Relaxed surfaces of AsGdO3 (Pnma)

Miller indices refer to the conventional cell with roughly a = 6.3 Å, b = 8.1 Å, c = 5.3 Å. A slab's termination, or an adsorbate's site, needn't be the most stable one. Unless it was free, the lattice is the bulk crystal's, which may come from another functional.

A (001) slab (8 As, 8 Gd and 24 O atoms), relaxed in r2SCAN:
40
Lattice="6.526 0 0 0 8.355 0 0 0 25.2881" pbc="T T F"
O 0.452 2.089 7.971
O 4.648 4.937 8.05
O 4.65 7.592 8.048
As 2.257 2.089 8.231
As 3.541 6.266 8.316
Gd 6.428 0.008 8.893
Gd 6.427 4.169 8.893
O 2.18 0.696 9.339
O 2.179 3.481 9.34
O 0.433 6.266 9.747
O 3.536 6.266 10.178
O 5.305 0.755 10.681
O 5.304 3.42 10.681
Gd 3.201 4.216 11.208
Gd 3.201 8.316 11.208
As 6.374 2.088 11.294
As 0.115 6.266 11.51
O 1.109 4.866 12.007
O 1.11 7.666 12.008
O 2.805 2.089 12.273
O 6.068 2.089 13.015
O 4.373 4.867 13.28
O 4.372 7.667 13.281
As 3.378 6.267 13.778
As 3.111 2.089 13.994
Gd 6.464 4.216 14.08
Gd 6.464 8.316 14.08
O 2.041 0.757 14.607
O 2.042 3.422 14.607
O 0.272 6.266 15.11
O 3.696 6.267 15.542
O 5.442 0.697 15.948
O 5.443 3.482 15.949
Gd 3.164 0.009 16.395
Gd 3.165 4.17 16.396
As 0.278 6.267 16.972
As 5.52 2.089 17.057
O 1.387 4.941 17.24
O 1.385 7.595 17.238
O 3.715 2.089 17.317

A (010) slab (8 As, 8 Gd and 24 O atoms), relaxed in r2SCAN:
40
Lattice="5.2708 0 0 0 6.526 0 0 0 32.0901" pbc="T T F"
As 2.224 0.064 7.741
O 3.892 0.204 8.124
O 1.45 1.382 8.784
O 1.758 5.252 8.921
Gd 2.444 3.201 9.773
Gd 5.193 6.421 9.822
O 4.591 4.154 10.384
O 3.445 1.377 10.73
O 1.601 3.637 11.831
As 2.794 0.189 11.866
O 1.031 0.46 11.879
As 5.09 3.378 11.937
O 4.591 4.583 13.165
O 3.251 1.038 13.388
Gd 2.686 3.245 13.938
Gd 0.077 0.064 13.983
O 0.633 2.244 14.634
O 1.962 5.265 14.714
O 3.633 2.894 16.05
O 4.274 6.157 16.04
As 2.509 6.412 15.987
As 0.126 3.149 16.103
O 0.673 2.002 17.376
O 2.002 5.507 17.456
Gd 2.558 3.327 18.107
Gd 5.221 6.508 18.152
O 4.656 4.301 18.702
O 3.315 1.32 18.925
As 2.816 0.115 20.153
As 5.112 3.452 20.224
O 1.604 3.723 20.211
O 1.035 0.374 20.259
O 4.462 4.64 21.36
O 3.315 0.891 21.706
Gd 2.713 3.158 22.268
Gd 0.192 6.464 22.317
O 0.878 1.989 23.17
O 1.185 4.645 23.306
O 4.014 3.467 23.966
As 0.411 3.327 24.349

A (101) slab (12 As, 12 Gd and 36 O atoms), relaxed in r2SCAN:
60
Lattice="8.355 0 0 0 8.3887 0 0 0 27.7258" pbc="T T F"
As 6.266 0.724 7.66
As 6.266 4.148 7.886
O 4.885 0.216 8.582
O 7.647 0.215 8.581
O 6.267 2.39 8.612
O 4.864 4.557 8.838
O 7.668 4.559 8.836
O 2.09 6.578 9.108
Gd 0.107 6.606 9.713
Gd 4.071 6.606 9.713
Gd 0.027 2.223 9.878
Gd 4.15 2.223 9.877
O 2.088 3.234 10.151
O 0.744 0.377 10.796
O 3.433 0.377 10.796
O 6.267 6.803 10.91
O 0.716 5.315 11.606
O 3.462 5.315 11.606
As 6.266 3.92 11.715
As 2.089 4.182 11.761
As 2.089 8.207 11.812
O 4.902 2.727 11.938
O 7.631 2.727 11.939
As 6.267 8.166 11.983
O 2.089 1.151 13.009
O 4.907 7.792 13.121
O 7.627 7.792 13.121
O 6.266 4.774 13.264
Gd 0 1.547 13.863
Gd 4.178 1.547 13.863
Gd 0 5.741 13.863
Gd 4.178 5.741 13.863
O 2.089 6.708 14.462
O 0.728 3.69 14.605
O 3.449 3.69 14.604
O 6.266 1.942 14.717
As 2.088 3.316 15.742
O 0.724 0.366 15.787
O 3.453 0.367 15.788
As 6.266 3.275 15.914
As 6.266 7.3 15.965
As 2.089 7.562 16.011
O 4.893 6.168 16.12
O 7.639 6.167 16.12
O 2.088 4.679 16.816
O 4.922 2.716 16.93
O 7.611 2.716 16.93
O 6.267 8.248 17.575
Gd 4.205 0.87 17.849
Gd 8.328 0.87 17.848
Gd 4.284 4.876 18.013
Gd 8.248 4.876 18.013
O 6.266 4.904 18.618
O 0.687 6.923 18.889
O 3.492 6.926 18.888
O 2.088 0.704 19.114
O 0.708 2.878 19.144
O 3.47 2.877 19.144
As 2.089 7.334 19.84
As 2.089 2.37 20.066
